Relaxed crystal structures

YZrFe4Si4 (P4/mmm), relaxed in r2SCAN:
{"group": "P4/mmm", "cell": {"a": 3.769, "c": 10.508}, "sites": [["Y", "1a", 0, 0, 0], ["Zr", "1d", 0.5, 0.5, 0.5], ["Fe", "4i", 0, 0.5, 0.2537], ["Si", "2g", 0, 0, 0.3901], ["Si", "2h", 0.5, 0.5, 0.1146]]}

ZrFe4Si2 (Pnnm), relaxed in r2SCAN:
{"group": "Pnnm", "cell": {"a": 6.434, "b": 7.383, "c": 3.958}, "sites": [["Zr", "2a", 0, 0, 0], ["Fe", "4g", 0.1445, 0.3772, 0], ["Fe", "4g", 0.4309, 0.1512, 0], ["Si", "4g", 0.2564, 0.6875, 0]]}

ZrFe2 (Fd-3m), relaxed in r2SCAN:
{"group": "Fd-3m", "origin": 2, "cell": {"a": 7.1}, "sites": [["Zr", "8b", 0.375, 0.375, 0.375], ["Fe", "16c", 0, 0, 0]]}

Zr2Fe3Si (R-3m), relaxed in r2SCAN:
{"group": "R-3m", "cell": {"a": 4.968, "c": 12.29}, "sites": [["Zr", "6c", 0, 0, 0.3773], ["Fe", "9d", 0.5, 0, 0.5], ["Si", "3a", 0, 0, 0]]}

ZrFe4Si2 (Cmmm), relaxed in r2SCAN:
{"group": "Cmmm", "cell": {"a": 3.85, "b": 14.622, "c": 3.387}, "sites": [["Zr", "2a", 0, 0, 0], ["Fe", "4i", 0, 0.3118, 0], ["Fe", "4j", 0, 0.1798, 0.5], ["Si", "4j", 0, 0.4205, 0.5]]}

Zr2Fe9Si8 (P6/mmm), relaxed in r2SCAN:
{"group": "P6/mmm", "cell": {"a": 4.939, "c": 11.571}, "sites": [["Zr", "2e", 0, 0, 0.3474], ["Fe", "6i", 0.5, 0, 0.1682], ["Fe", "3g", 0.5, 0, 0.5], ["Si", "2e", 0, 0, 0.1044], ["Si", "2c", "1/3", "2/3", 0], ["Si", "4h", "1/3", "2/3", 0.3355]]}

FeSi (P6/mmm), relaxed in r2SCAN:
{"group": "P6/mmm", "cell": {"a": 4.782, "c": 3.921}, "sites": [["Fe", "3f", 0.5, 0, 0], ["Si", "1a", 0, 0, 0], ["Si", "2d", "1/3", "2/3", 0.5]]}

Zr2Fe11Si6 (R-3m), relaxed in r2SCAN:
{"group": "R-3m", "cell": {"a": 8.496, "c": 11.619}, "sites": [["Zr", "6c", 0, 0, 0.3426], ["Fe", "6c", 0, 0, 0.1059], ["Fe", "9d", 0.5, 0, 0.5], ["Fe", "18h", 0.4974, 0.5026, 0.159], ["Si", "18f", 0.3092, 0, 0]]}

Y2Fe11Si6 (R-3m), relaxed in r2SCAN:
{"group": "R-3m", "cell": {"a": 8.594, "c": 11.801}, "sites": [["Y", "6c", 0, 0, 0.3471], ["Fe", "6c", 0, 0, 0.1011], ["Fe", "9d", 0.5, 0, 0.5], ["Fe", "18h", 0.5012, 0.4988, 0.1585], ["Si", "18f", 0.3021, 0, 0]]}

Zr2Fe12Si5 (C2), relaxed in r2SCAN:
{"group": "C2", "cell": {"a": 9.272, "b": 8.415, "c": 6.259, "beta": 96.87}, "sites": [["Zr", "4c", 0.1513, 0, 0.3474], ["Fe", "2a", 0, 0.7911, 0], ["Fe", "2b", 0, 0.5012, 0.5], ["Fe", "4c", 0.0943, 0.2479, 0.6523], ["Fe", "4c", 0.0962, 0.7534, 0.6504], ["Fe", "4c", 0.0997, 0.5045, 0.8994], ["Fe", "4c", 0.1583, 0.9996, 0.8373], ["Fe", "4c", 0.245, 0.2525, 0.0011], ["Si", "2a", 0, 0.186, 0], ["Si", "4c", 0.146, 0.6531, 0.293], ["Si", "4c", 0.1481, 0.3508, 0.3014]]}

Zr2Fe3Si (R-3m), relaxed in PBE:
{"group": "R-3m", "cell": {"a": 4.966, "c": 12.14}, "sites": [["Zr", "6c", 0, 0, 0.3776], ["Fe", "9d", 0.5, 0, 0.5], ["Si", "3a", 0, 0, 0]]}

Y2Fe9Si8 (R-3m), relaxed in r2SCAN:
{"group": "R-3m", "cell": {"a": 8.663, "c": 11.653}, "sites": [["Y", "6c", 0, 0, 0.3508], ["Si", "6c", 0, 0, 0.1018], ["Fe", "9d", 0.5, 0, 0.5], ["Fe", "18h", 0.5037, 0.4963, 0.1649], ["Si", "18f", 0.3237, 0, 0]]}

FeSi2 (P4/mmm), relaxed in r2SCAN:
{"group": "P4/mmm", "cell": {"a": 2.684, "c": 5.102}, "sites": [["Fe", "1a", 0, 0, 0], ["Si", "2h", 0.5, 0.5, 0.2708]]}
